Relaxed structures from a DFT study of (3-aminopropyl)triethoxysilane adsorbed on β-Si3N4(0001) with 6.0 NH2 and 6.0 NH per nm²

They can include metastable forms and reference structures, such as a clean host or a free molecule. Learned potentials proposed many of the starting structures, and made any amorphous part.

A slab (C9H68N70O3Si46), relaxed in r2SCAN+rVV10 with the first 60 atoms held:
196
Lattice="13.1581 0 0 -6.5791 11.3953 0 0 0 33" pbc="T T F"
H 10.907 0.976 5
H 6.859 1.361 5
H 1.971 1.461 5
H 4.328 4.775 5
H 0.28 5.159 5
H 8.55 5.26 5
H -2.251 8.573 5
H 6.859 8.957 5
H 1.971 9.058 5
H 4.546 1.866 5.36
H -0.657 2.727 5.36
H 9.268 3.005 5.359
H -2.033 5.664 5.36
H 5.922 6.525 5.36
H 2.689 6.803 5.359
H 4.546 9.463 5.36
H -0.657 10.323 5.36
H -3.89 10.602 5.359
N 8.772 0 6.197
Si 10.487 0.212 6.197
Si 7.731 1.379 6.197
Si 1.52 2.207 6.197
N -0.203 2.392 6.197
N 4.609 2.426 6.197
N 8.752 2.779 6.197
N 2.193 3.798 6.197
Si 3.908 4.011 6.197
Si 1.152 5.177 6.197
Si 8.099 6.006 6.197
N -1.97 6.225 6.197
N 6.376 6.191 6.197
N 2.173 6.577 6.197
N -4.386 7.597 6.197
Si -2.672 7.809 6.197
Si 7.731 8.975 6.197
Si 1.52 9.804 6.197
N -0.203 9.989 6.197
N 4.609 10.023 6.197
N -4.406 10.375 6.197
N 4.386 0 7.649
N 10.985 1.02 7.649
N 1.97 1.372 7.649
N 6.782 1.406 7.649
Si 5.059 1.591 7.649
Si -1.152 2.42 7.649
Si 9.251 3.586 7.649
N -2.193 3.799 7.649
N 4.406 4.818 7.649
N 0.203 5.205 7.649
N 8.549 5.171 7.649
Si -1.52 5.389 7.649
Si 5.427 6.218 7.649
Si 2.672 7.384 7.649
N 4.386 7.597 7.649
N -2.173 8.617 7.649
N 1.97 8.969 7.649
N 6.782 9.003 7.649
Si 5.059 9.188 7.649
Si -1.152 10.017 7.649
Si -3.908 11.183 7.649
N 8.772 -0.001 9.131
Si 10.493 0.199 9.102
Si 7.74 1.391 9.102
Si 1.504 2.209 9.101
N -0.221 2.392 9.096
N 4.618 2.415 9.092
N 8.759 2.794 9.097
N 2.191 3.8 9.13
Si 3.911 3.998 9.1
Si 1.158 5.19 9.102
Si 8.085 6.007 9.102
N -1.963 6.211 9.094
N 6.357 6.188 9.101
N 2.183 6.591 9.097
N 8.77 7.595 9.123
Si -2.669 7.796 9.1
Si 7.736 8.986 9.107
Si 1.506 9.804 9.103
N -0.218 9.984 9.094
N 4.618 10.009 9.097
N -4.4 10.388 9.09
Si 5.077 1.577 10.545
Si -3.907 11.2 10.544
N 10.981 1.007 10.556
N 1.953 1.378 10.553
N 6.796 1.422 10.555
Si -1.169 2.41 10.556
Si 9.242 3.606 10.56
N 4.404 4.799 10.561
N 0.216 5.22 10.555
N 8.523 5.177 10.56
Si -1.506 5.389 10.557
Si 5.411 6.206 10.56
Si 2.668 7.403 10.558
N -2.176 8.597 10.553
N 1.953 8.975 10.561
N 6.802 9.017 10.566
Si 5.086 9.187 10.56
Si -1.167 9.996 10.553
N -2.189 11.391 10.631
N -2.196 3.802 10.653
N 4.386 7.599 10.661
N -0.163 2.414 11.938
N 4.552 2.429 11.927
N 8.748 2.731 11.944
N -2.024 6.258 11.934
N 2.173 6.518 11.938
N -0.164 10.006 11.934
N 4.554 10.06 11.927
N -4.39 10.337 11.925
Si 10.467 0.232 12.019
Si 7.717 1.367 12.022
Si 1.53 2.197 12.02
Si 3.888 3.997 12.004
Si 1.14 5.154 12.02
Si 8.11 6.016 12.022
N 6.409 6.199 11.951
Si -2.698 7.828 12.018
Si 1.529 9.811 12.019
Si 7.732 8.988 12.052
N 8.764 0.005 12.188
N 2.187 3.79 12.182
N 8.755 7.601 12.163
H 4.133 1.795 12.606
H 9.504 2.685 12.626
H -0.496 3.103 12.613
H -2.431 5.627 12.623
H 2.904 6.511 12.643
H -3.656 10.328 12.63
H -0.533 10.64 12.639
H 5.989 6.723 12.713
H 4.233 9.437 12.661
N 10.912 1.127 13.431
N 6.717 1.302 13.431
N 2.087 1.376 13.437
N 0.126 5.091 13.406
N 8.667 5.196 13.44
N -2.267 8.709 13.438
N 4.379 4.809 13.467
H -0.54 5.84 13.531
H 1.632 8.044 13.539
N 2.035 8.971 13.459
N 6.909 9.172 13.54
H 6.314 9.993 13.54
H 1.778 0.425 13.585
H 11.893 1.329 13.563
H 6.036 2.037 13.558
H 8.365 4.242 13.579
H 5.385 4.857 13.589
H -1.293 8.773 13.696
H 6.357 8.421 13.956
H -2.853 8.506 14.236
H 10.485 0.797 14.286
H 7.212 1.1 14.288
H 1.998 1.922 14.283
H 3.961 4.357 14.274
H 0.541 4.832 14.29
H 8.587 5.744 14.286
H 4.357 6.645 14.338
H 1.778 9.497 14.288
H 3.971 8.222 14.398
N 4.649 7.538 14.736
H -1.788 3.664 14.966
H -0.676 10.487 15.098
H 2.265 6.413 15.241
H -2.068 6.073 15.473
H 9.88 3.919 15.876
C -2.189 3.972 15.932
O -0.023 8.117 16.148
C 4.611 7.484 16.194
C -0.63 10.437 16.186
C -1.75 5.379 16.262
C 2.259 6.476 16.337
O -0.324 5.415 16.37
H -1.971 8.761 16.365
H 5.085 6.548 16.512
H 2.787 8.559 16.518
H 0.373 10.724 16.512
H 5.228 8.296 16.595
H -1.343 11.163 16.583
H -1.844 3.276 16.699
H 2.608 5.498 16.694
C -0.963 9.05 16.686
C 3.208 7.585 16.797
Si 0.504 6.743 16.852
H -2.199 5.717 17.206
H -0.935 9.01 17.778
H 3.281 7.588 17.89
O 0.29 6.966 18.462
H -0.08 4.99 18.968
H 2.376 5.387 19.244
C 0.289 5.916 19.425
C 1.669 5.706 20.012
H -0.417 6.203 20.209
H 2.039 6.632 20.455
H 1.64 4.937 20.787

A slab (C9H68N70O3Si46), relaxed in r2SCAN+rVV10 with the first 60 atoms held:
196
Lattice="13.1581 0 0 -6.5791 11.3953 0 0 0 33" pbc="T T F"
H 10.907 0.976 5
H 6.859 1.361 5
H 1.971 1.461 5
H 4.328 4.775 5
H 0.28 5.159 5
H 8.55 5.26 5
H -2.251 8.573 5
H 6.859 8.957 5
H 1.971 9.058 5
H 4.546 1.866 5.36
H -0.657 2.727 5.36
H 9.268 3.005 5.359
H -2.033 5.664 5.36
H 5.922 6.525 5.36
H 2.689 6.803 5.359
H 4.546 9.463 5.36
H -0.657 10.323 5.36
H -3.89 10.602 5.359
N 8.772 0 6.197
Si 10.487 0.212 6.197
Si 7.731 1.379 6.197
Si 1.52 2.207 6.197
N -0.203 2.392 6.197
N 4.609 2.426 6.197
N 8.752 2.779 6.197
N 2.193 3.798 6.197
Si 3.908 4.011 6.197
Si 1.152 5.177 6.197
Si 8.099 6.006 6.197
N -1.97 6.225 6.197
N 6.376 6.191 6.197
N 2.173 6.577 6.197
N -4.386 7.597 6.197
Si -2.672 7.809 6.197
Si 7.731 8.975 6.197
Si 1.52 9.804 6.197
N -0.203 9.989 6.197
N 4.609 10.023 6.197
N -4.406 10.375 6.197
N 4.386 0 7.649
N 10.985 1.02 7.649
N 1.97 1.372 7.649
N 6.782 1.406 7.649
Si 5.059 1.591 7.649
Si -1.152 2.42 7.649
Si 9.251 3.586 7.649
N -2.193 3.799 7.649
N 4.406 4.818 7.649
N 0.203 5.205 7.649
N 8.549 5.171 7.649
Si -1.52 5.389 7.649
Si 5.427 6.218 7.649
Si 2.672 7.384 7.649
N 4.386 7.597 7.649
N -2.173 8.617 7.649
N 1.97 8.969 7.649
N 6.782 9.003 7.649
Si 5.059 9.188 7.649
Si -1.152 10.017 7.649
Si -3.908 11.183 7.649
N 8.772 0 9.127
Si 10.492 0.2 9.1
Si 7.738 1.39 9.101
Si 1.506 2.208 9.102
N -0.219 2.392 9.096
N 4.616 2.414 9.094
N 8.76 2.793 9.095
N 2.193 3.798 9.13
Si 3.913 3.999 9.102
Si 1.159 5.188 9.103
Si 8.085 6.006 9.103
N -1.962 6.21 9.096
N 6.359 6.191 9.097
N 2.181 6.59 9.096
N -4.386 7.597 9.132
Si -2.665 7.797 9.102
Si 7.738 8.987 9.101
Si 1.505 9.805 9.101
N -0.22 9.988 9.095
N 4.618 10.01 9.095
N -4.398 10.388 9.094
N 4.388 0.001 10.647
N 10.989 1.003 10.553
N 1.953 1.373 10.554
N 6.793 1.42 10.552
Si 5.075 1.589 10.556
Si -1.161 2.405 10.559
Si 9.247 3.602 10.557
N 4.41 4.803 10.557
N 0.216 5.213 10.557
N 8.532 5.176 10.558
Si -1.502 5.384 10.558
Si 5.414 6.208 10.558
Si 2.663 7.4 10.56
N -2.168 8.598 10.557
N 1.949 8.972 10.553
N 6.795 9.018 10.557
Si 5.074 9.185 10.558
Si -1.163 10.005 10.556
Si -3.908 11.199 10.553
N -2.191 3.797 10.653
N 4.384 7.598 10.655
N -0.157 2.405 11.946
N 4.569 2.455 11.94
N 8.749 2.728 11.938
N 6.422 6.22 11.941
N -2.01 6.251 11.941
N 2.164 6.524 11.942
N -0.162 10.011 11.942
N 4.564 10.054 11.941
N -4.393 10.318 11.935
Si 10.465 0.228 12.011
Si 7.721 1.364 12.013
Si 1.543 2.202 12.02
Si 3.896 4.024 12.019
Si 1.142 5.156 12.023
Si 8.117 6.007 12.022
Si -2.678 7.822 12.021
Si 7.731 8.96 12.014
Si 1.534 9.805 12.017
N 8.765 0 12.16
N 2.192 3.795 12.175
N -4.384 7.596 12.187
H 4.151 1.824 12.623
H 9.504 2.68 12.621
H -0.491 3.096 12.617
H -2.416 5.618 12.629
H 2.913 6.491 12.632
H 6.08 6.895 12.624
H 4.118 9.419 12.605
H -3.63 10.264 12.61
H -0.498 10.691 12.623
N 10.875 1.13 13.427
N 6.737 1.289 13.434
N 2.127 1.379 13.421
N 4.335 4.923 13.434
N 0.148 5.066 13.437
N 8.673 5.176 13.433
N -2.239 8.723 13.432
N 6.726 8.917 13.423
N 2.112 8.992 13.42
H 1.856 0.414 13.543
H 6.066 9.678 13.511
H 11.852 1.314 13.596
H 6.077 2.039 13.582
H 8.36 4.225 13.569
H 5.322 5.101 13.561
H -0.494 5.827 13.609
H 1.794 8.053 13.606
H -1.257 8.922 13.562
H 10.392 0.82 14.261
H 7.275 1.099 14.269
H 2.043 1.911 14.278
H 3.917 4.564 14.282
H 0.642 4.793 14.276
H 8.613 5.713 14.287
H -2.664 8.386 14.285
H 7.23 8.76 14.286
H 2.167 9.559 14.257
H 4.519 8.643 14.935
H -0.586 2.803 15.147
H 0.221 1.404 15.309
H 3.591 7.199 15.297
H 0.374 10.497 15.293
H 6.018 6.721 15.407
C 4.278 7.931 15.73
H 5.246 11.096 15.677
N 0.052 2.299 15.757
O 2.25 10.827 16.038
C 5.531 7.249 16.229
C 0.846 10.615 16.272
H 6.997 1.322 16.48
H 10.569 1.728 16.458
H 6.236 7.98 16.636
C 4.933 11.188 16.724
O 3.603 8.58 16.812
H 0.697 9.683 16.829
C 6.828 0.389 17.021
H 5.29 6.532 17.016
Si 3.397 10.184 17.022
H 5.75 0.253 17.131
C 11.319 1.267 17.112
C -0.556 2.101 17.07
H 5.741 10.752 17.325
H -0.76 3.09 17.491
H 0.193 1.635 17.72
H 7.278 0.477 18.01
H 10.909 1.318 18.127
O 2.839 10.334 18.55
H 2.828 8.419 19.326
H 5.207 9.108 19.253
C 3.107 9.434 19.623
C 4.559 9.475 20.051
H 4.857 10.494 20.305
H 2.457 9.739 20.447
H 4.714 8.842 20.927

A slab (C9H68N70O3Si46), relaxed in r2SCAN+rVV10 with the first 60 atoms held:
196
Lattice="13.1581 0 0 -6.5791 11.3953 0 0 0 33" pbc="T T F"
H 10.907 0.976 5
H 6.859 1.361 5
H 1.971 1.461 5
H 4.328 4.775 5
H 0.28 5.159 5
H 8.55 5.26 5
H -2.251 8.573 5
H 6.859 8.957 5
H 1.971 9.058 5
H 4.546 1.866 5.36
H -0.657 2.727 5.36
H 9.268 3.005 5.359
H -2.033 5.664 5.36
H 5.922 6.525 5.36
H 2.689 6.803 5.359
H 4.546 9.463 5.36
H -0.657 10.323 5.36
H -3.89 10.602 5.359
N 8.772 0 6.197
Si 10.487 0.212 6.197
Si 7.731 1.379 6.197
Si 1.52 2.207 6.197
N -0.203 2.392 6.197
N 4.609 2.426 6.197
N 8.752 2.779 6.197
N 2.193 3.798 6.197
Si 3.908 4.011 6.197
Si 1.152 5.177 6.197
Si 8.099 6.006 6.197
N -1.97 6.225 6.197
N 6.376 6.191 6.197
N 2.173 6.577 6.197
N -4.386 7.597 6.197
Si -2.672 7.809 6.197
Si 7.731 8.975 6.197
Si 1.52 9.804 6.197
N -0.203 9.989 6.197
N 4.609 10.023 6.197
N -4.406 10.375 6.197
N 4.386 0 7.649
N 10.985 1.02 7.649
N 1.97 1.372 7.649
N 6.782 1.406 7.649
Si 5.059 1.591 7.649
Si -1.152 2.42 7.649
Si 9.251 3.586 7.649
N -2.193 3.799 7.649
N 4.406 4.818 7.649
N 0.203 5.205 7.649
N 8.549 5.171 7.649
Si -1.52 5.389 7.649
Si 5.427 6.218 7.649
Si 2.672 7.384 7.649
N 4.386 7.597 7.649
N -2.173 8.617 7.649
N 1.97 8.969 7.649
N 6.782 9.003 7.649
Si 5.059 9.188 7.649
Si -1.152 10.017 7.649
Si -3.908 11.183 7.649
N 8.773 0 9.13
Si 10.494 0.2 9.103
Si 7.739 1.39 9.1
Si 1.507 2.208 9.104
N -0.219 2.392 9.095
N 4.618 2.414 9.093
N 8.762 2.79 9.094
N 2.194 3.799 9.13
Si 3.915 3.999 9.104
Si 1.159 5.187 9.102
Si 8.084 6.006 9.101
N -1.961 6.211 9.097
N 6.359 6.191 9.096
N 2.181 6.59 9.095
N -4.386 7.596 9.129
Si -2.665 7.796 9.102
Si 7.739 8.987 9.101
Si 1.505 9.806 9.1
N -0.219 9.989 9.095
N 4.617 10.009 9.097
N -4.4 10.39 9.096
N 4.384 0.001 10.649
N 10.992 1.001 10.558
N 1.952 1.381 10.559
N 6.795 1.415 10.552
Si 5.075 1.587 10.553
Si -1.159 2.407 10.559
Si 9.248 3.599 10.556
N 4.413 4.799 10.561
N 0.218 5.217 10.558
N 8.531 5.171 10.552
Si -1.502 5.386 10.559
Si 5.416 6.205 10.559
Si 2.666 7.402 10.552
N -2.169 8.6 10.555
N 1.953 8.975 10.554
N 6.795 9.014 10.555
Si 5.077 9.184 10.558
Si -1.167 10.007 10.555
Si -3.916 11.203 10.558
N -2.191 3.797 10.653
N 4.385 7.596 10.657
N -0.154 2.412 11.942
N 4.569 2.455 11.934
N 8.756 2.716 11.935
N 6.425 6.225 11.941
N -2.009 6.254 11.942
N 2.162 6.528 11.935
N -0.161 10.015 11.936
N 4.57 10.049 11.944
N -4.413 10.326 11.937
Si 10.479 0.225 12.021
Si 7.724 1.355 12.012
Si 1.542 2.206 12.034
Si 3.899 4.023 12.03
Si 1.142 5.155 12.023
Si 8.122 6.005 12.015
Si -2.68 7.825 12.018
Si 7.728 8.959 12.015
Si 1.532 9.805 12.014
N 2.195 3.801 12.183
N -4.384 7.596 12.172
N 2.196 11.39 12.182
H 4.15 1.819 12.612
H 9.514 2.669 12.616
H -0.502 3.077 12.631
H -2.434 5.624 12.623
H 2.896 6.548 12.635
H 6.115 6.942 12.598
H 4.16 9.417 12.63
H -3.665 10.297 12.629
H -0.501 10.688 12.622
N 10.914 1.126 13.433
N 6.717 1.282 13.419
N 2.107 1.387 13.434
N 0.155 5.088 13.437
N 8.688 5.172 13.413
N -2.251 8.726 13.432
N 6.736 8.87 13.431
N 2.076 8.97 13.43
H 6.059 2.041 13.534
H 8.384 4.213 13.509
N 4.387 4.804 13.481
H 1.796 0.447 13.619
H 11.894 1.322 13.578
H 5.276 5.275 13.552
H -0.513 5.825 13.604
H 1.71 8.04 13.579
H -1.272 8.921 13.586
H 6.098 9.632 13.609
H 3.721 5.112 14.17
H 10.471 0.807 14.283
H 7.236 1.13 14.274
H 2.257 1.926 14.279
H 0.614 4.778 14.281
H 8.547 5.684 14.277
H -2.708 8.406 14.275
H 7.239 8.595 14.265
H 2.01 9.524 14.273
H 4.554 7.617 14.602
H 4.374 3.174 15
H 6.596 3.661 15.088
H 4.336 1.568 15.288
H -2.701 4.946 15.475
C 4.271 7.802 15.639
N 4.096 2.472 15.686
H 4.049 8.866 15.736
H 8.085 3.282 15.913
H 3.362 7.239 15.865
C 7.043 3.575 16.086
O 8.242 6.261 16.294
O 5.655 6.019 16.446
H -3.151 7.253 16.398
H 6.294 7.986 16.354
H 6.535 1.504 16.486
C -2.745 5.143 16.548
C 5.387 7.414 16.577
Si 7.049 5.265 16.843
C -3.599 6.359 16.841
C 6.319 2.496 16.905
H -1.729 5.309 16.912
C 4.798 2.666 16.951
H 10.019 4.258 17.052
H 4.552 3.667 17.32
H 5.104 7.63 17.615
H 4.389 1.957 17.678
H 6.708 2.493 17.929
H -3.666 6.525 17.922
O 7.244 5.06 18.458
H 7.152 7.086 18.933
H 4.897 6.042 19.328
C 7.05 6.102 19.41
C 5.694 5.97 20.07
H 7.848 6.018 20.153
H 5.609 5.001 20.565
H 5.55 6.755 20.815

A slab (C9H68N70O3Si46), relaxed in r2SCAN+rVV10 with the first 60 atoms held:
196
Lattice="13.1581 0 0 -6.5791 11.3953 0 0 0 33" pbc="T T F"
H 10.907 0.976 5
H 6.859 1.361 5
H 1.971 1.461 5
H 4.328 4.775 5
H 0.28 5.159 5
H 8.55 5.26 5
H -2.251 8.573 5
H 6.859 8.957 5
H 1.971 9.058 5
H 4.546 1.866 5.36
H -0.657 2.727 5.36
H 9.268 3.005 5.359
H -2.033 5.664 5.36
H 5.922 6.525 5.36
H 2.689 6.803 5.359
H 4.546 9.463 5.36
H -0.657 10.323 5.36
H -3.89 10.602 5.359
N 8.772 0 6.197
Si 10.487 0.212 6.197
Si 7.731 1.379 6.197
Si 1.52 2.207 6.197
N -0.203 2.392 6.197
N 4.609 2.426 6.197
N 8.752 2.779 6.197
N 2.193 3.798 6.197
Si 3.908 4.011 6.197
Si 1.152 5.177 6.197
Si 8.099 6.006 6.197
N -1.97 6.225 6.197
N 6.376 6.191 6.197
N 2.173 6.577 6.197
N -4.386 7.597 6.197
Si -2.672 7.809 6.197
Si 7.731 8.975 6.197
Si 1.52 9.804 6.197
N -0.203 9.989 6.197
N 4.609 10.023 6.197
N -4.406 10.375 6.197
N 4.386 0 7.649
N 10.985 1.02 7.649
N 1.97 1.372 7.649
N 6.782 1.406 7.649
Si 5.059 1.591 7.649
Si -1.152 2.42 7.649
Si 9.251 3.586 7.649
N -2.193 3.799 7.649
N 4.406 4.818 7.649
N 0.203 5.205 7.649
N 8.549 5.171 7.649
Si -1.52 5.389 7.649
Si 5.427 6.218 7.649
Si 2.672 7.384 7.649
N 4.386 7.597 7.649
N -2.173 8.617 7.649
N 1.97 8.969 7.649
N 6.782 9.003 7.649
Si 5.059 9.188 7.649
Si -1.152 10.017 7.649
Si -3.908 11.183 7.649
N 8.772 0.001 9.132
Si 10.493 0.2 9.102
Si 7.738 1.391 9.101
Si 1.506 2.209 9.101
N -0.219 2.391 9.095
N 4.617 2.413 9.094
N 8.761 2.792 9.096
N 2.193 3.799 9.128
Si 3.914 3.999 9.102
Si 1.159 5.189 9.102
Si 8.085 6.007 9.102
N -1.962 6.211 9.095
N 6.36 6.191 9.095
N 2.181 6.591 9.095
N -4.387 7.597 9.132
Si -2.665 7.797 9.102
Si 7.737 8.987 9.103
Si 1.506 9.805 9.101
N -0.219 9.989 9.095
N 4.617 10.01 9.096
N -4.399 10.389 9.095
N 4.384 0.002 10.649
N 10.991 1.002 10.557
N 1.952 1.376 10.555
N 6.794 1.42 10.555
Si 5.073 1.589 10.557
Si -1.161 2.408 10.558
Si 9.248 3.602 10.557
N 4.412 4.8 10.554
N 0.217 5.219 10.556
N 8.535 5.176 10.557
Si -1.501 5.387 10.558
Si 5.416 6.205 10.556
Si 2.665 7.399 10.558
N -2.17 8.602 10.556
N 1.951 8.973 10.556
N 6.794 9.018 10.558
Si 5.074 9.182 10.557
Si -1.166 10.007 10.555
Si -3.914 11.199 10.557
N -2.191 3.799 10.653
N 4.385 7.596 10.651
N -0.156 2.417 11.943
N 4.564 2.455 11.94
N 8.752 2.726 11.939
N 6.428 6.222 11.933
N -2.014 6.256 11.937
N 2.168 6.529 11.944
N -0.161 10.02 11.937
N 4.558 10.047 11.94
N -4.407 10.324 11.941
Si 10.473 0.225 12.016
Si 7.722 1.363 12.016
Si 1.542 2.211 12.018
Si 3.897 4.029 12.022
Si 1.141 5.161 12.024
Si 8.121 6.009 12.019
Si -2.68 7.827 12.02
Si 7.723 8.96 12.021
Si 1.532 9.808 12.014
N 8.769 0 12.183
N 2.193 3.801 12.172
N -4.384 7.6 12.187
H 4.134 1.822 12.616
H 9.507 2.68 12.623
H -0.485 3.119 12.607
H -2.415 5.624 12.629
H 2.936 6.469 12.614
H 6.083 6.892 12.619
H 4.138 9.415 12.621
H -3.651 10.281 12.623
H -0.501 10.698 12.618
N 10.916 1.131 13.423
N 6.719 1.291 13.424
N 2.115 1.393 13.428
N 4.344 4.939 13.412
N 0.148 5.074 13.426
N 8.676 5.175 13.431
N -2.24 8.729 13.429
N 6.719 8.889 13.43
N 2.086 8.976 13.427
H 11.898 1.351 13.523
H 6.049 2.037 13.549
H 1.774 8.021 13.537
H 1.811 0.442 13.579
H 8.353 4.226 13.557
H 5.323 5.138 13.551
H -0.508 5.816 13.617
H -1.258 8.929 13.561
H 6.052 9.637 13.557
H 10.522 0.781 14.285
H 7.216 1.085 14.279
H 2.044 1.954 14.268
H 0.574 4.691 14.261
H 3.873 4.73 14.284
H 8.588 5.709 14.285
H -2.668 8.398 14.283
H 7.222 8.693 14.285
H 1.964 9.504 14.28
H 4.191 2.575 15.11
H 4.404 7.107 15.137
H 2.025 6.391 15.184
H 0.09 1.744 15.303
H -1.47 3.682 15.302
H 6.566 2.837 15.836
O 1.139 3.404 15.872
H 3.431 8.343 15.935
C 3.791 7.316 16.016
H 4.675 1.226 16.132
C 4.499 2.304 16.126
C 0.094 2.459 16.132
C 2.627 6.356 16.099
C -1.241 3.163 16.234
O 3.139 5.026 16.259
H 11.122 2.439 16.424
C 5.747 3.064 16.523
H 5.563 4.139 16.488
Si 2.35 3.762 16.927
H 4.411 7.233 16.911
H 0.312 1.894 17.046
H 1.988 6.606 16.952
O 3.437 2.557 17.055
H -1.232 3.888 17.051
H 6.055 2.791 17.534
C 1.663 4.074 18.624
H 1.111 5.019 18.597
H 4.26 5.113 18.646
H 0.919 3.3 18.842
H 3.753 7.272 19.421
C 3.732 5.228 19.597
N 3.074 6.537 19.582
C 2.706 4.113 19.748
H 3.239 3.159 19.789
H 4.483 5.125 20.395
H 2.66 6.723 20.489
H 2.202 4.231 20.716

A slab (H45N69Si45), relaxed in r2SCAN+rVV10 with the first 60 atoms held:
159
Lattice="13.1581 0 0 -6.5791 11.3953 0 0 0 26" pbc="T T F"
H 10.907 0.976 5
H 6.859 1.361 5
H 1.971 1.461 5
H 4.328 4.775 5
H 0.28 5.159 5
H 8.55 5.26 5
H -2.251 8.573 5
H 6.859 8.957 5
H 1.971 9.058 5
H 4.546 1.866 5.36
H -0.657 2.727 5.36
H 9.268 3.005 5.359
H -2.033 5.664 5.36
H 5.922 6.525 5.36
H 2.689 6.803 5.359
H 4.546 9.463 5.36
H -0.657 10.323 5.36
H -3.89 10.602 5.359
N 8.772 0 6.197
Si 10.487 0.212 6.197
Si 7.731 1.379 6.197
Si 1.52 2.207 6.197
N -0.203 2.392 6.197
N 4.609 2.426 6.197
N 8.752 2.779 6.197
N 2.193 3.798 6.197
Si 3.908 4.011 6.197
Si 1.152 5.177 6.197
Si 8.099 6.006 6.197
N -1.97 6.225 6.197
N 6.376 6.191 6.197
N 2.173 6.577 6.197
N -4.386 7.597 6.197
Si -2.672 7.809 6.197
Si 7.731 8.975 6.197
Si 1.52 9.804 6.197
N -0.203 9.989 6.197
N 4.609 10.023 6.197
N -4.406 10.375 6.197
N 4.386 0 7.649
N 10.985 1.02 7.649
N 1.97 1.372 7.649
N 6.782 1.406 7.649
Si 5.059 1.591 7.649
Si -1.152 2.42 7.649
Si 9.251 3.586 7.649
N -2.193 3.799 7.649
N 4.406 4.818 7.649
N 0.203 5.205 7.649
N 8.549 5.171 7.649
Si -1.52 5.389 7.649
Si 5.427 6.218 7.649
Si 2.672 7.384 7.649
N 4.386 7.597 7.649
N -2.173 8.617 7.649
N 1.97 8.969 7.649
N 6.782 9.003 7.649
Si 5.059 9.188 7.649
Si -1.152 10.017 7.649
Si -3.908 11.183 7.649
N 8.772 0 9.131
Si 10.493 0.2 9.102
Si 7.738 1.39 9.102
Si 1.506 2.208 9.102
N -0.219 2.392 9.095
N 4.617 2.413 9.095
N 8.76 2.792 9.095
N 2.193 3.799 9.131
Si 3.914 3.999 9.102
Si 1.159 5.189 9.102
Si 8.085 6.006 9.102
N -1.962 6.212 9.095
N 6.36 6.19 9.095
N 2.181 6.591 9.095
N -4.386 7.597 9.131
Si -2.665 7.797 9.102
Si 7.738 8.987 9.102
Si 1.506 9.805 9.102
N -0.219 9.989 9.095
N 4.617 10.01 9.095
N -4.399 10.389 9.095
N 4.386 0 10.649
N 10.99 1.002 10.556
N 1.952 1.377 10.556
N 6.795 1.42 10.556
Si 5.075 1.587 10.557
Si -1.163 2.408 10.556
Si 9.246 3.602 10.556
N -2.193 3.798 10.649
N 4.411 4.801 10.556
N 0.216 5.218 10.557
N 8.531 5.175 10.556
Si -1.504 5.385 10.556
Si 5.416 6.207 10.557
Si 2.667 7.4 10.556
N 4.386 7.597 10.649
N -2.168 8.599 10.557
N 1.952 8.973 10.556
N 6.795 9.017 10.557
Si 5.075 9.184 10.556
Si -1.163 10.005 10.556
Si -3.912 11.199 10.556
N -0.157 2.42 11.938
N 4.562 2.453 11.938
N 8.754 2.725 11.938
N 6.422 6.219 11.938
N -2.017 6.25 11.938
N 2.174 6.524 11.938
N -0.158 10.017 11.938
N 4.562 10.049 11.938
N -4.404 10.322 11.939
Si 10.476 0.227 12.019
Si 7.724 1.363 12.019
Si 1.538 2.209 12.019
Si 3.898 4.026 12.019
Si 1.145 5.161 12.019
Si 8.116 6.008 12.019
Si -2.681 7.823 12.019
Si 7.724 8.96 12.019
Si 1.537 9.806 12.019
N 8.772 0 12.184
N 2.193 3.799 12.184
N -4.386 7.597 12.184
H 4.146 1.82 12.62
H 9.51 2.68 12.62
H -0.496 3.097 12.62
H -2.434 5.617 12.621
H 2.931 6.48 12.62
H 6.083 6.898 12.62
H 4.145 9.416 12.62
H -3.648 10.278 12.62
H -0.498 10.694 12.621
N 10.917 1.129 13.427
N 6.723 1.294 13.427
N 2.099 1.377 13.426
N 4.338 4.928 13.427
N 0.143 5.092 13.427
N 8.676 5.175 13.427
N -2.239 8.724 13.427
N 6.722 8.891 13.427
N 2.098 8.973 13.427
H 1.787 0.426 13.558
H 11.897 1.335 13.559
H 6.055 2.039 13.56
H 8.364 4.223 13.558
H 5.317 5.134 13.561
H -0.525 5.837 13.559
H 1.785 8.022 13.56
H -1.259 8.928 13.559
H 6.055 9.637 13.557
H 10.487 0.806 14.282
H 7.218 1.082 14.282
H 2.034 1.911 14.281
H 3.906 4.605 14.282
H 0.638 4.881 14.282
H 8.609 5.709 14.282
H -2.669 8.4 14.282
H 7.219 8.684 14.283
H 2.034 9.508 14.282

The free adsorbate (C9H23NO3Si), relaxed in r2SCAN+rVV10:
37
C9H23NO3Si
N 4.075 0.298 -2.12
C 3.73 0.535 -0.722
C 2.249 0.775 -0.416
C 1.347 -0.407 -0.777
Si -0.421 -0.149 -0.307
O -0.653 0.169 1.288
C -0.541 -0.815 2.312
C 0.813 -0.749 2.986
O -0.993 1.157 -1.093
C -1.941 2.097 -0.591
C -1.239 3.297 0.005
O -1.215 -1.524 -0.707
C -2.631 -1.64 -0.577
C -3.046 -3.051 -0.921
H 3.603 -0.531 -2.462
H 3.75 1.069 -2.693
H 4.08 -0.327 -0.144
H 4.311 1.395 -0.377
H 2.148 1.008 0.651
H 1.912 1.668 -0.955
H 1.708 -1.324 -0.295
H 1.38 -0.602 -1.855
H -1.335 -0.616 3.037
H -0.715 -1.815 1.897
H 0.989 0.25 3.388
H 1.613 -0.98 2.28
H 0.866 -1.467 3.807
H -2.585 1.624 0.158
H -2.569 2.394 -1.435
H -0.594 3.767 -0.738
H -0.629 2.991 0.856
H -1.968 4.035 0.347
H -2.932 -1.391 0.449
H -3.116 -0.921 -1.248
H -2.752 -3.294 -1.943
H -4.129 -3.161 -0.835
H -2.57 -3.764 -0.248
